Relaxed structures from a DFT study of MeSO3H adsorbed on hydroxylated α-Al2O3(0001), with 15.3 bridging OH per nm²

They can include metastable forms and reference structures, such as a clean host or a free molecule. Learned potentials proposed many of the starting structures, and made any amorphous part.

The free adsorbate (CH4O3S), relaxed in r2SCAN+rVV10:
9
CH4O3S
C 1.097 -0.152 -0.074
S -0.649 -0.345 0.116
O -1.07 -1.451 -0.676
O -0.991 -0.238 1.502
O -1.193 0.978 -0.617
H 1.323 -0.085 -1.136
H 1.557 -1.038 0.358
H 1.417 0.742 0.456
H -1.491 1.589 0.07

A slab (Al49CH25O87S), relaxed in r2SCAN+rVV10 with the first 35 atoms held:
163
Lattice="12.5758 0 0 -6.2879 10.891 0 0 0 28" pbc="T T F"
Al 0.001 0 5
Al 8.085 1.556 5
Al 3.594 3.112 5
Al -0.897 4.668 5
Al 7.187 6.224 5
Al 2.696 7.78 5
Al -1.796 9.335 5
O 11.002 0.59 5.137
O 1.299 1.069 5.137
O 3.871 1.453 5.137
O 6.511 2.146 5.137
O 9.383 2.625 5.137
O -0.621 3.009 5.137
O 2.019 3.702 5.137
O 4.892 4.181 5.137
O 7.464 4.565 5.137
O -2.472 5.258 5.137
O 0.401 5.737 5.137
O 2.972 6.121 5.137
O 5.612 6.814 5.137
O -4.091 7.293 5.137
O -1.519 7.677 5.137
O 1.121 8.369 5.137
O 3.994 8.848 5.137
O 6.565 9.233 5.137
O -3.37 9.925 5.137
O -0.498 10.404 5.137
O 2.074 10.789 5.137
Al 5.391 1.038 6.002
Al 0.899 2.594 6.002
Al 8.984 4.149 6.002
Al 4.492 5.705 6.002
Al 0.001 7.261 6.002
Al -4.49 8.817 6.002
Al 3.594 10.373 6.002
Al 2.696 0.519 6.281
Al 10.78 2.073 6.282
Al 6.288 3.629 6.281
Al 1.8 5.187 6.279
Al -2.695 6.744 6.279
Al 5.39 8.3 6.281
Al 0.899 9.855 6.283
O 4.276 0.063 7.28
O 6.789 0.557 7.282
O 9.596 0.938 7.282
O -0.216 1.622 7.279
O 2.298 2.115 7.276
O 5.107 2.487 7.278
O 7.869 3.177 7.283
O 10.381 3.674 7.282
O 0.617 4.046 7.275
O 3.377 4.733 7.279
O 5.891 5.223 7.277
O 8.699 5.598 7.284
O -1.112 6.288 7.278
O 1.401 6.784 7.279
O 4.209 7.156 7.277
O 6.969 7.844 7.276
O -3.091 8.335 7.28
O -0.285 8.71 7.282
O 2.479 9.404 7.282
O 4.991 9.897 7.277
O -4.776 10.267 7.277
Al -0.892 4.668 8.132
Al 7.179 6.222 8.147
Al 12.574 0 8.156
Al 8.083 1.555 8.159
Al 3.596 3.108 8.152
Al 2.702 7.783 8.154
Al -1.797 9.335 8.157
Al 5.385 1.031 8.617
Al 0.903 2.585 8.61
Al 8.98 4.152 8.611
Al 4.488 5.705 8.611
Al 0.01 7.266 8.603
Al -4.5 8.823 8.608
Al 3.594 10.379 8.619
O 8.287 7.176 9.449
O 8.367 0.13 9.476
O 11.18 0.486 9.473
O 1.115 0.957 9.46
O 3.863 1.67 9.461
O 6.692 2.03 9.47
O 9.19 2.537 9.484
O -0.62 3.228 9.45
O 2.203 3.59 9.463
O 4.698 4.071 9.459
O 7.461 4.777 9.476
O -2.273 5.165 9.477
O 0.227 5.631 9.466
O 2.976 6.349 9.463
O 5.798 6.696 9.46
O -1.515 7.881 9.47
O 1.31 8.262 9.466
O 3.812 8.744 9.464
O 6.561 9.455 9.46
O -3.182 9.804 9.461
O -0.685 10.289 9.472
Al -2.727 6.756 10.341
Al 2.694 0.506 10.393
Al 10.774 2.086 10.423
Al 6.255 3.614 10.386
Al 1.829 5.192 10.4
Al 5.399 8.293 10.394
Al 0.904 9.856 10.399
Al 12.55 0.029 10.727
Al 8.063 1.582 10.737
Al 3.551 3.121 10.726
Al -0.845 4.637 10.675
Al 7.169 6.226 10.719
Al 2.686 7.809 10.726
Al -1.819 9.343 10.741
H -0.455 6.901 11.518
O 6.932 0.442 11.608
O 9.597 1.158 11.608
O -0.433 1.551 11.609
O 2.431 1.989 11.605
O 5.084 2.641 11.56
O -1.981 3.614 11.635
H 9.786 4.143 11.627
O 0.662 4.21 11.553
O 3.184 4.656 11.62
O 6.025 5.114 11.591
H 3.943 5.263 11.643
O 8.742 5.727 11.586
O -1.186 6.241 11.62
O 1.541 6.682 11.59
O 4.221 7.324 11.567
O 6.777 7.747 11.613
O -2.944 8.182 11.557
H 7.515 8.379 11.644
O -0.269 8.859 11.563
O 2.277 9.326 11.627
O 5.14 9.777 11.601
O -4.773 10.425 11.564
O -2.228 10.861 11.631
H 4.812 0.585 11.663
H 0.308 2.173 11.684
O 7.581 3.075 11.662
H 3.029 9.94 11.674
H 8.176 3.824 11.762
H 7.294 0.17 12.454
H 9.801 1.513 12.476
H 2.796 1.721 12.451
H 5.281 2.85 12.472
H 0.762 4.365 12.492
H 6.288 4.898 12.487
H 8.841 6.097 12.49
H 1.829 6.432 12.472
H 4.388 7.558 12.48
H -2.899 7.973 12.501
H -0.11 9.038 12.491
H 5.49 9.527 12.459
H -4.6 10.648 12.478
H -1.212 6.105 12.721
O -1.023 5.984 14.012
O -3.291 6.848 13.994
H 9.574 4.061 14.303
S -2.251 6.233 14.838
C 9.731 4.61 15.232
H -2.09 4.115 15.839
H 8.804 4.715 15.791
O -1.964 6.92 16.061

A slab (Al49CH25O87S), relaxed in r2SCAN+rVV10 with the first 35 atoms held:
163
Lattice="12.5758 0 0 -6.2879 10.891 0 0 0 28" pbc="T T F"
Al 0.001 0 5
Al 8.085 1.556 5
Al 3.594 3.112 5
Al -0.897 4.668 5
Al 7.187 6.224 5
Al 2.696 7.78 5
Al -1.796 9.335 5
O 11.002 0.59 5.137
O 1.299 1.069 5.137
O 3.871 1.453 5.137
O 6.511 2.146 5.137
O 9.383 2.625 5.137
O -0.621 3.009 5.137
O 2.019 3.702 5.137
O 4.892 4.181 5.137
O 7.464 4.565 5.137
O -2.472 5.258 5.137
O 0.401 5.737 5.137
O 2.972 6.121 5.137
O 5.612 6.814 5.137
O -4.091 7.293 5.137
O -1.519 7.677 5.137
O 1.121 8.369 5.137
O 3.994 8.848 5.137
O 6.565 9.233 5.137
O -3.37 9.925 5.137
O -0.498 10.404 5.137
O 2.074 10.789 5.137
Al 5.391 1.038 6.002
Al 0.899 2.594 6.002
Al 8.984 4.149 6.002
Al 4.492 5.705 6.002
Al 0.001 7.261 6.002
Al -4.49 8.817 6.002
Al 3.594 10.373 6.002
Al 2.696 0.519 6.277
Al 10.779 2.076 6.282
Al 6.291 3.633 6.283
Al 1.796 5.191 6.28
Al -2.694 6.74 6.28
Al 5.388 8.297 6.28
Al 0.902 9.854 6.282
O 4.271 0.067 7.293
O 6.787 0.56 7.28
O 9.6 0.933 7.279
O -0.212 1.622 7.282
O 2.302 2.116 7.279
O 5.098 2.48 7.284
O 7.867 3.177 7.279
O 10.383 3.672 7.277
O 0.617 4.045 7.284
O 3.371 4.737 7.275
O 5.89 5.228 7.273
O 8.698 5.6 7.279
O -1.113 6.291 7.281
O 1.398 6.786 7.276
O 4.21 7.159 7.275
O 6.973 7.844 7.281
O -3.091 8.333 7.27
O -0.281 8.714 7.277
O 2.481 9.402 7.281
O 4.994 9.893 7.278
O -4.773 10.27 7.283
Al 3.59 3.128 8.138
Al -1.787 9.318 8.143
Al 8.089 1.558 8.154
Al -0.901 4.671 8.158
Al 7.185 6.214 8.159
Al 2.7 7.781 8.159
Al 6.283 10.887 8.15
Al 5.398 1.042 8.611
Al 0.892 2.61 8.607
Al 8.981 4.155 8.617
Al 4.495 5.72 8.616
Al 0.009 7.26 8.617
Al -4.509 8.789 8.596
Al 3.592 10.373 8.619
O 4.72 4.064 9.428
O 2.964 6.354 9.441
O -3.178 9.769 9.438
O 8.36 0.128 9.461
O 11.196 0.486 9.467
O 1.129 0.985 9.466
O 3.839 1.675 9.504
O 6.69 2.038 9.468
O 9.197 2.522 9.459
O -0.622 3.234 9.466
O 2.204 3.57 9.489
O 7.462 4.792 9.466
O -2.281 5.147 9.467
O 0.219 5.63 9.469
O 5.806 6.717 9.459
O 8.307 7.184 9.467
O -1.512 7.901 9.467
O 1.306 8.266 9.467
O 3.814 8.75 9.474
O 6.579 9.472 9.472
O -0.693 10.303 9.473
Al 2.701 0.428 10.232
Al 10.77 2.083 10.389
Al 6.307 3.638 10.419
Al 1.801 5.207 10.396
Al -2.683 6.741 10.392
Al 5.396 8.307 10.415
Al 0.91 9.86 10.394
Al -0.021 0.045 10.734
Al 8.061 1.584 10.727
Al 3.627 3.173 10.695
Al -0.903 4.689 10.736
Al 7.17 6.246 10.736
Al 2.672 7.801 10.74
Al -1.8 9.354 10.731
O 3.201 4.695 11.522
O -4.719 10.56 11.534
O 4.043 0.061 11.575
O 6.916 0.459 11.587
H 4.839 0.629 11.563
O 9.602 1.102 11.562
O -0.432 1.564 11.624
O 5.127 2.689 11.575
O 7.676 3.103 11.619
O -2.048 3.567 11.605
O 0.641 4.195 11.579
O 6.017 5.135 11.563
H 3.93 5.333 11.588
O 8.721 5.783 11.56
O -1.31 6.217 11.626
O 1.556 6.668 11.617
O 4.222 7.348 11.553
O 6.781 7.776 11.63
O -2.944 8.252 11.612
O -0.275 8.902 11.575
O 2.264 9.332 11.624
O 5.165 9.801 11.613
H 0.255 2.247 11.66
H 8.419 3.725 11.658
H -0.539 6.809 11.659
H 7.556 8.358 11.651
H 3.017 9.945 11.663
O 2.592 2.198 12.038
H 3.19 1.529 12.421
H -2.578 7.952 12.448
H 7.233 0.211 12.458
H 9.77 1.337 12.474
H 5.159 3.027 12.482
H -1.7 3.303 12.46
H 0.841 4.417 12.497
H 6.053 4.949 12.506
H 8.884 5.946 12.488
H 1.928 6.424 12.482
H 4.323 7.321 12.507
H -0.042 9.04 12.492
H 5.468 9.5 12.472
H -4.514 10.716 12.453
H 2.369 2.855 12.799
O 2.136 3.741 14.02
O 4.566 4.091 14.05
O 3.039 6.023 14.063
S 3.26 4.628 14.43
C 3.213 4.582 16.203
H 3.359 3.555 16.527
H 2.245 4.956 16.53
H 4.013 5.218 16.575

A slab (Al49CH25O87S), relaxed in r2SCAN+rVV10 with the first 35 atoms held:
163
Lattice="12.5758 0 0 -6.2879 10.891 0 0 0 28" pbc="T T F"
Al 0.001 0 5
Al 8.085 1.556 5
Al 3.594 3.112 5
Al -0.897 4.668 5
Al 7.187 6.224 5
Al 2.696 7.78 5
Al -1.796 9.335 5
O 11.002 0.59 5.137
O 1.299 1.069 5.137
O 3.871 1.453 5.137
O 6.511 2.146 5.137
O 9.383 2.625 5.137
O -0.621 3.009 5.137
O 2.019 3.702 5.137
O 4.892 4.181 5.137
O 7.464 4.565 5.137
O -2.472 5.258 5.137
O 0.401 5.737 5.137
O 2.972 6.121 5.137
O 5.612 6.814 5.137
O -4.091 7.293 5.137
O -1.519 7.677 5.137
O 1.121 8.369 5.137
O 3.994 8.848 5.137
O 6.565 9.233 5.137
O -3.37 9.925 5.137
O -0.498 10.404 5.137
O 2.074 10.789 5.137
Al 5.391 1.038 6.002
Al 0.899 2.594 6.002
Al 8.984 4.149 6.002
Al 4.492 5.705 6.002
Al 0.001 7.261 6.002
Al -4.49 8.817 6.002
Al 3.594 10.373 6.002
Al 2.696 0.52 6.28
Al 10.78 2.073 6.281
Al 6.289 3.631 6.282
Al 1.8 5.186 6.28
Al -2.696 6.744 6.278
Al 5.39 8.299 6.282
Al 0.9 9.855 6.282
O 4.276 0.066 7.28
O 6.79 0.559 7.28
O 9.598 0.933 7.278
O -0.215 1.62 7.277
O 2.299 2.115 7.277
O 5.107 2.488 7.279
O 7.87 3.178 7.282
O 10.381 3.674 7.277
O 0.617 4.045 7.275
O 3.377 4.733 7.282
O 5.89 5.226 7.277
O 8.701 5.602 7.282
O -1.113 6.29 7.277
O 1.398 6.782 7.281
O 4.207 7.154 7.282
O 6.968 7.845 7.278
O -3.091 8.338 7.279
O -0.285 8.711 7.281
O 2.478 9.399 7.282
O 4.991 9.893 7.278
O -4.776 10.268 7.279
Al -0.893 4.668 8.129
Al 7.18 6.221 8.15
Al 12.572 0 8.154
Al 8.088 1.555 8.155
Al 3.596 3.11 8.155
Al 2.698 7.778 8.158
Al -1.796 9.339 8.151
Al 5.39 1.04 8.615
Al 0.903 2.585 8.611
Al 8.983 4.148 8.615
Al 4.485 5.704 8.619
Al 0.006 7.26 8.604
Al -4.5 8.83 8.605
Al 3.592 10.371 8.615
O -0.631 3.217 9.443
O 8.363 0.121 9.468
O 11.183 0.476 9.468
O 1.116 0.958 9.462
O 3.871 1.674 9.466
O 6.696 2.034 9.469
O 9.199 2.519 9.466
O 2.204 3.587 9.465
O 4.71 4.075 9.467
O 7.468 4.792 9.466
O -2.273 5.164 9.47
O 0.208 5.627 9.469
O 2.963 6.341 9.472
O 5.796 6.696 9.472
O 8.287 7.193 9.451
O -1.517 7.89 9.469
O 1.303 8.257 9.469
O 3.805 8.738 9.468
O 6.562 9.454 9.464
O -3.182 9.811 9.466
O -0.681 10.295 9.468
Al -2.73 6.765 10.324
Al 2.698 0.517 10.396
Al 10.773 2.062 10.414
Al 6.294 3.63 10.394
Al 1.803 5.172 10.412
Al 5.388 8.293 10.394
Al 0.908 9.854 10.392
Al 12.555 0.02 10.723
Al 8.063 1.576 10.73
Al 3.576 3.132 10.728
Al -0.888 4.611 10.669
Al 7.172 6.241 10.732
Al 2.67 7.791 10.733
Al -1.806 9.363 10.727
O 6.936 0.44 11.61
O 9.598 1.113 11.589
O -0.429 1.534 11.617
O 2.445 1.999 11.6
O 5.118 2.658 11.571
O 7.667 3.101 11.624
O -2.049 3.584 11.581
H 8.435 3.697 11.642
O 0.623 4.211 11.561
O 3.173 4.655 11.623
O 6.059 5.112 11.621
O 8.752 5.796 11.553
O -1.188 6.248 11.61
O 1.502 6.676 11.594
H -0.372 6.819 11.595
O 4.21 7.314 11.57
O 6.766 7.765 11.624
O -2.929 8.21 11.572
H 7.502 8.4 11.641
O -0.27 8.873 11.572
O 2.273 9.316 11.629
O 5.134 9.777 11.599
O -4.77 10.431 11.575
O -2.219 10.871 11.634
H 4.816 0.603 11.666
H 0.301 2.17 11.685
H 3.914 5.281 11.66
H 3.031 9.926 11.66
H 7.324 0.17 12.446
H 9.779 1.385 12.49
H 2.788 1.755 12.462
H 5.279 2.907 12.481
H -1.835 3.414 12.513
H 0.7 4.421 12.502
H 6.439 4.822 12.454
H 8.909 5.926 12.493
H 1.72 6.411 12.492
H 4.376 7.534 12.486
H -2.769 8.029 12.5
H -0.108 9.127 12.48
H 5.487 9.517 12.453
H -4.626 10.718 12.477
H -1.514 6.188 12.591
O -2.034 6.063 13.955
O 0.237 5.233 14.223
O -1.655 3.684 14.382
S -1.157 5.032 14.599
C -1.29 5.364 16.331
H -0.934 6.374 16.517
H -2.332 5.26 16.621
H -0.672 4.637 16.854

A slab (Al49CH25O87S), relaxed in r2SCAN+rVV10 with the first 35 atoms held:
163
Lattice="12.5758 0 0 -6.2879 10.891 0 0 0 28" pbc="T T F"
Al 0.001 0 5
Al 8.085 1.556 5
Al 3.594 3.112 5
Al -0.897 4.668 5
Al 7.187 6.224 5
Al 2.696 7.78 5
Al -1.796 9.335 5
O 11.002 0.59 5.137
O 1.299 1.069 5.137
O 3.871 1.453 5.137
O 6.511 2.146 5.137
O 9.383 2.625 5.137
O -0.621 3.009 5.137
O 2.019 3.702 5.137
O 4.892 4.181 5.137
O 7.464 4.565 5.137
O -2.472 5.258 5.137
O 0.401 5.737 5.137
O 2.972 6.121 5.137
O 5.612 6.814 5.137
O -4.091 7.293 5.137
O -1.519 7.677 5.137
O 1.121 8.369 5.137
O 3.994 8.848 5.137
O 6.565 9.233 5.137
O -3.37 9.925 5.137
O -0.498 10.404 5.137
O 2.074 10.789 5.137
Al 5.391 1.038 6.002
Al 0.899 2.594 6.002
Al 8.984 4.149 6.002
Al 4.492 5.705 6.002
Al 0.001 7.261 6.002
Al -4.49 8.817 6.002
Al 3.594 10.373 6.002
Al 2.696 0.519 6.281
Al 10.78 2.076 6.28
Al 6.288 3.631 6.281
Al 1.797 5.187 6.281
Al -2.694 6.742 6.281
Al 5.391 8.298 6.281
Al 0.898 9.854 6.281
O 4.276 0.065 7.281
O 6.79 0.559 7.278
O 9.598 0.933 7.281
O -0.219 1.62 7.28
O 2.297 2.115 7.276
O 5.106 2.489 7.279
O 7.869 3.178 7.281
O 10.381 3.671 7.277
O 0.614 4.044 7.277
O 3.378 4.734 7.279
O 5.891 5.227 7.278
O 8.699 5.601 7.279
O -1.114 6.289 7.28
O 1.399 6.783 7.279
O 4.208 7.157 7.28
O 6.97 7.844 7.281
O -3.092 8.338 7.279
O -0.282 8.712 7.279
O 2.479 9.401 7.282
O 4.992 9.895 7.28
O -4.774 10.266 7.277
Al 0.004 0 8.146
Al 8.086 1.556 8.147
Al 3.592 3.11 8.152
Al -0.896 4.665 8.152
Al 7.188 6.221 8.151
Al 2.696 7.777 8.153
Al -1.794 9.334 8.152
Al 5.384 1.039 8.612
Al 0.897 2.595 8.612
Al 8.982 4.152 8.611
Al 4.487 5.704 8.611
Al -0.002 7.261 8.613
Al -4.49 8.817 8.61
Al 3.59 10.373 8.611
O 8.365 0.121 9.471
O 11.176 0.472 9.483
O 1.11 0.958 9.455
O 3.866 1.677 9.463
O 6.695 2.034 9.465
O 9.199 2.523 9.469
O -0.627 3.23 9.459
O 2.206 3.595 9.459
O 4.706 4.076 9.466
O 7.461 4.787 9.464
O -2.288 5.145 9.468
O 0.214 5.63 9.465
O 2.971 6.346 9.466
O 5.796 6.7 9.469
O 8.298 7.187 9.467
O -1.52 7.902 9.463
O 1.306 8.259 9.471
O 3.807 8.746 9.469
O 6.563 9.453 9.461
O -3.188 9.813 9.469
O -0.683 10.3 9.465
Al 2.696 0.518 10.4
Al 10.784 2.078 10.393
Al 6.286 3.629 10.386
Al 1.797 5.184 10.394
Al -2.69 6.742 10.386
Al 5.389 8.293 10.375
Al 0.897 9.852 10.389
Al 12.564 0.012 10.71
Al 8.06 1.575 10.711
Al 3.57 3.13 10.723
Al -0.919 4.69 10.724
Al 7.167 6.242 10.723
Al 2.673 7.797 10.726
Al -1.821 9.359 10.723
O 6.941 0.444 11.611
O 9.59 1.134 11.621
O -0.409 1.537 11.61
O 2.423 2.011 11.576
H 0.345 2.154 11.611
O 5.114 2.653 11.563
O 7.665 3.098 11.627
O -2.023 3.552 11.632
H 8.408 3.726 11.637
O 0.624 4.214 11.551
O 3.172 4.651 11.63
O 6.041 5.111 11.612
O 8.708 5.761 11.565
O -1.324 6.212 11.625
O 1.545 6.669 11.606
O 4.219 7.327 11.567
O 6.771 7.769 11.628
O -2.947 8.223 11.605
H 7.534 8.372 11.642
O -0.279 8.882 11.57
O 2.273 9.319 11.637
O 5.166 9.773 11.638
O -4.771 10.442 11.579
O -2.222 10.877 11.626
H 4.806 0.614 11.658
H 3.926 5.265 11.653
H -0.567 6.822 11.653
H 3.025 9.933 11.673
H 7.353 0.157 12.429
H 9.625 1.643 12.434
H 6.436 4.82 12.437
H 1.902 6.37 12.445
H -2.559 7.942 12.437
H 5.66 9.402 12.376
H 2.641 1.784 12.482
H 5.271 2.894 12.475
H -1.582 3.319 12.457
H 0.773 4.334 12.488
H 8.894 5.999 12.472
H 4.376 7.596 12.471
H -0.121 9.152 12.474
H -4.635 10.754 12.477
H 11.217 0.458 13.42
O 1.341 1.12 14.257
O -0.3 3.006 14.273
C 11.362 0.569 14.497
S 0.108 1.708 14.707
H 10.48 0.984 14.981
H 5.357 10.514 14.955
O 0.213 1.805 16.309
H 0.973 1.275 16.583

A slab (Al49CH25O87S), relaxed in r2SCAN+rVV10 with the first 35 atoms held:
163
Lattice="12.5758 0 0 -6.2879 10.891 0 0 0 28" pbc="T T F"
Al 0.001 0 5
Al 8.085 1.556 5
Al 3.594 3.112 5
Al -0.897 4.668 5
Al 7.187 6.224 5
Al 2.696 7.78 5
Al -1.796 9.335 5
O 11.002 0.59 5.137
O 1.299 1.069 5.137
O 3.871 1.453 5.137
O 6.511 2.146 5.137
O 9.383 2.625 5.137
O -0.621 3.009 5.137
O 2.019 3.702 5.137
O 4.892 4.181 5.137
O 7.464 4.565 5.137
O -2.472 5.258 5.137
O 0.401 5.737 5.137
O 2.972 6.121 5.137
O 5.612 6.814 5.137
O -4.091 7.293 5.137
O -1.519 7.677 5.137
O 1.121 8.369 5.137
O 3.994 8.848 5.137
O 6.565 9.233 5.137
O -3.37 9.925 5.137
O -0.498 10.404 5.137
O 2.074 10.789 5.137
Al 5.391 1.038 6.002
Al 0.899 2.594 6.002
Al 8.984 4.149 6.002
Al 4.492 5.705 6.002
Al 0.001 7.261 6.002
Al -4.49 8.817 6.002
Al 3.594 10.373 6.002
Al 2.696 0.519 6.28
Al 10.78 2.075 6.281
Al 6.289 3.631 6.281
Al 1.796 5.187 6.281
Al -2.694 6.742 6.281
Al 5.391 8.299 6.282
Al 0.898 9.854 6.281
O 4.275 0.065 7.28
O 6.789 0.559 7.278
O 9.598 0.933 7.28
O -0.217 1.621 7.281
O 2.297 2.114 7.274
O 5.106 2.489 7.278
O 7.868 3.177 7.282
O 10.381 3.67 7.278
O 0.613 4.044 7.276
O 3.378 4.735 7.279
O 5.891 5.229 7.28
O 8.699 5.6 7.28
O -1.115 6.289 7.28
O 1.4 6.782 7.279
O 4.209 7.157 7.282
O 6.969 7.844 7.284
O -3.093 8.338 7.279
O -0.283 8.712 7.278
O 2.48 9.401 7.281
O 4.993 9.894 7.279
O -4.775 10.267 7.279
Al 3.592 3.11 8.146
Al 0.003 -0.001 8.152
Al 8.086 1.554 8.151
Al -0.897 4.666 8.153
Al 7.189 6.222 8.153
Al 2.696 7.779 8.152
Al -1.795 9.334 8.151
Al 5.386 1.038 8.611
Al 0.896 2.594 8.611
Al 8.982 4.15 8.612
Al 4.488 5.705 8.609
Al -0.003 7.261 8.611
Al -4.493 8.819 8.613
Al 3.591 10.374 8.612
O 8.36 0.12 9.465
O 11.185 0.476 9.47
O 1.112 0.963 9.465
O 3.865 1.676 9.458
O 6.695 2.033 9.468
O 9.196 2.52 9.468
O -0.624 3.231 9.462
O 2.204 3.594 9.454
O 4.71 4.077 9.462
O 7.462 4.788 9.467
O -2.289 5.144 9.469
O 0.211 5.63 9.461
O 2.973 6.346 9.469
O 5.79 6.697 9.482
O 8.296 7.187 9.468
O -1.521 7.901 9.462
O 1.305 8.259 9.466
O 3.808 8.746 9.47
O 6.564 9.455 9.467
O -3.188 9.814 9.47
O -0.684 10.3 9.465
Al 2.696 0.52 10.399
Al 10.782 2.074 10.387
Al 6.288 3.626 10.385
Al 1.789 5.181 10.388
Al -2.69 6.741 10.384
Al 5.392 8.299 10.386
Al 0.897 9.852 10.387
Al 12.556 0.024 10.722
Al 8.064 1.573 10.722
Al 3.571 3.127 10.708
Al -0.916 4.686 10.728
Al 7.167 6.244 10.727
Al 2.667 7.793 10.723
Al -1.82 9.358 10.722
H 3.927 5.291 11.547
O 6.941 0.443 11.612
O 9.606 1.096 11.568
O -0.422 1.545 11.627
O 2.436 2.012 11.59
H 0.331 2.162 11.643
O 5.112 2.656 11.556
O 7.669 3.098 11.631
O -2.044 3.554 11.613
H 8.433 3.701 11.64
O 0.626 4.216 11.567
O 3.188 4.663 11.599
O 6.059 5.104 11.639
O 8.71 5.766 11.57
O -1.322 6.211 11.624
O 1.533 6.668 11.592
H -0.562 6.818 11.646
O 4.209 7.335 11.596
O 6.767 7.766 11.633
O -2.943 8.222 11.61
H 7.523 8.378 11.65
O -0.279 8.882 11.568
O 2.273 9.318 11.632
O 5.152 9.777 11.624
H 3.02 9.941 11.647
O -4.771 10.438 11.576
O -2.223 10.876 11.628
H 4.808 0.611 11.659
H 7.339 0.155 12.436
H -1.639 3.273 12.438
H 6.536 4.75 12.396
H -2.537 7.934 12.431
H 5.598 9.489 12.424
H 9.777 1.361 12.471
H 2.76 1.833 12.477
H 5.222 2.867 12.482
H 0.818 4.43 12.483
H 8.889 6.031 12.471
H 1.805 6.385 12.468
H 4.315 7.746 12.454
H -0.117 9.146 12.473
H -4.593 10.721 12.473
H 4.497 5.593 13.457
O 3.406 3.027 14.292
O 1.765 4.921 14.265
C 4.306 5.483 14.525
S 2.988 4.333 14.716
H 5.183 5.085 15.033
H 3.995 6.426 14.972
O 2.851 4.271 16.319
H 3.267 3.449 16.613

A slab (Al49CH25O87S), relaxed in r2SCAN+rVV10 with the first 35 atoms held:
163
Lattice="12.5758 0 0 -6.2879 10.891 0 0 0 28" pbc="T T F"
Al 0.001 0 5
Al 8.085 1.556 5
Al 3.594 3.112 5
Al -0.897 4.668 5
Al 7.187 6.224 5
Al 2.696 7.78 5
Al -1.796 9.335 5
O 11.002 0.59 5.137
O 1.299 1.069 5.137
O 3.871 1.453 5.137
O 6.511 2.146 5.137
O 9.383 2.625 5.137
O -0.621 3.009 5.137
O 2.019 3.702 5.137
O 4.892 4.181 5.137
O 7.464 4.565 5.137
O -2.472 5.258 5.137
O 0.401 5.737 5.137
O 2.972 6.121 5.137
O 5.612 6.814 5.137
O -4.091 7.293 5.137
O -1.519 7.677 5.137
O 1.121 8.369 5.137
O 3.994 8.848 5.137
O 6.565 9.233 5.137
O -3.37 9.925 5.137
O -0.498 10.404 5.137
O 2.074 10.789 5.137
Al 5.391 1.038 6.002
Al 0.899 2.594 6.002
Al 8.984 4.149 6.002
Al 4.492 5.705 6.002
Al 0.001 7.261 6.002
Al -4.49 8.817 6.002
Al 3.594 10.373 6.002
Al 2.694 0.52 6.279
Al 10.78 2.075 6.28
Al 6.29 3.632 6.283
Al 1.798 5.187 6.281
Al -2.695 6.741 6.281
Al 5.391 8.298 6.282
Al 0.901 9.854 6.28
O 4.278 0.067 7.28
O 6.787 0.557 7.282
O 9.596 0.932 7.278
O -0.218 1.622 7.275
O 2.3 2.115 7.279
O 5.105 2.487 7.283
O 7.867 3.176 7.281
O 10.381 3.671 7.277
O 0.614 4.045 7.278
O 3.378 4.733 7.281
O 5.891 5.225 7.28
O 8.699 5.6 7.278
O -1.113 6.289 7.279
O 1.4 6.783 7.278
O 4.209 7.155 7.279
O 6.972 7.845 7.279
O -3.092 8.342 7.279
O -0.282 8.714 7.279
O 2.478 9.399 7.282
O 4.99 9.893 7.274
O -4.772 10.269 7.28
Al -1.794 9.335 8.133
Al 6.283 10.888 8.148
Al 8.088 1.555 8.153
Al 3.593 3.114 8.155
Al -0.901 4.668 8.153
Al 7.189 6.224 8.155
Al 2.699 7.776 8.155
Al 5.392 1.038 8.606
Al 0.89 2.604 8.604
Al 8.982 4.15 8.614
Al 4.492 5.704 8.615
Al 0.003 7.255 8.611
Al -4.493 8.818 8.619
Al 3.59 10.37 8.614
O 1.097 0.968 9.444
O -1.528 7.889 9.45
O 8.358 0.119 9.466
O 11.183 0.473 9.466
O 3.871 1.662 9.475
O 6.694 2.031 9.47
O 9.197 2.516 9.464
O -0.625 3.233 9.46
O 2.208 3.586 9.467
O 4.707 4.068 9.47
O 7.465 4.788 9.468
O -2.291 5.145 9.47
O 0.217 5.628 9.464
O 2.973 6.341 9.466
O 5.798 6.699 9.467
O 8.303 7.187 9.466
O 1.307 8.255 9.467
O 3.81 8.742 9.47
O 6.559 9.455 9.453
O -3.169 9.835 9.474
O -0.686 10.298 9.482
Al 2.646 0.542 10.341
Al 10.782 2.069 10.388
Al 6.297 3.63 10.394
Al 1.8 5.182 10.393
Al -2.701 6.732 10.418
Al 5.398 8.296 10.397
Al 0.915 9.847 10.396
Al 12.555 0.013 10.726
Al 8.069 1.577 10.724
Al 3.581 3.132 10.736
Al -0.92 4.684 10.723
Al 7.165 6.241 10.727
Al 2.68 7.796 10.728
Al -1.793 9.29 10.678
O -4.736 10.47 11.529
O 4.216 0.024 11.636
O 6.92 0.451 11.602
H 5.01 0.619 11.575
O 9.604 1.09 11.566
O -0.425 1.542 11.613
O 2.46 1.984 11.578
H 0.321 2.163 11.64
O 5.124 2.642 11.571
O 7.666 3.095 11.628
O 10.524 3.552 11.599
O 0.622 4.207 11.57
O 3.172 4.649 11.633
O 6.035 5.106 11.606
O 8.7 5.781 11.59
O -1.325 6.2 11.621
O 1.55 6.666 11.61
O 4.219 7.323 11.573
O 6.763 7.76 11.619
O -2.944 8.254 11.586
O -0.267 8.875 11.552
O 2.276 9.322 11.628
O 5.164 9.775 11.625
H 8.42 3.708 11.663
H 3.923 5.267 11.661
H -0.581 6.821 11.668
H 7.523 8.362 11.666
H 3.029 9.936 11.659
H -1.688 3.285 12.447
H 6.41 4.842 12.449
H 1.93 6.39 12.448
H 7.26 0.17 12.455
H 9.788 1.317 12.477
H 2.592 1.758 12.502
H 5.28 2.881 12.485
H 0.772 4.475 12.476
H 8.866 6.067 12.49
H 4.399 7.576 12.478
H -2.731 8.129 12.524
H -0.131 8.973 12.494
H 5.554 9.514 12.465
H -4.7 10.437 12.497
H 3.931 0.046 12.635
O 3.532 0.246 14.016
O -4.753 9.768 14.234
O -2.529 8.727 14.333
S -3.351 9.899 14.606
C -3.299 10.174 16.352
H 2.411 0.176 16.577
H -2.261 10.297 16.651
H -3.736 9.303 16.837
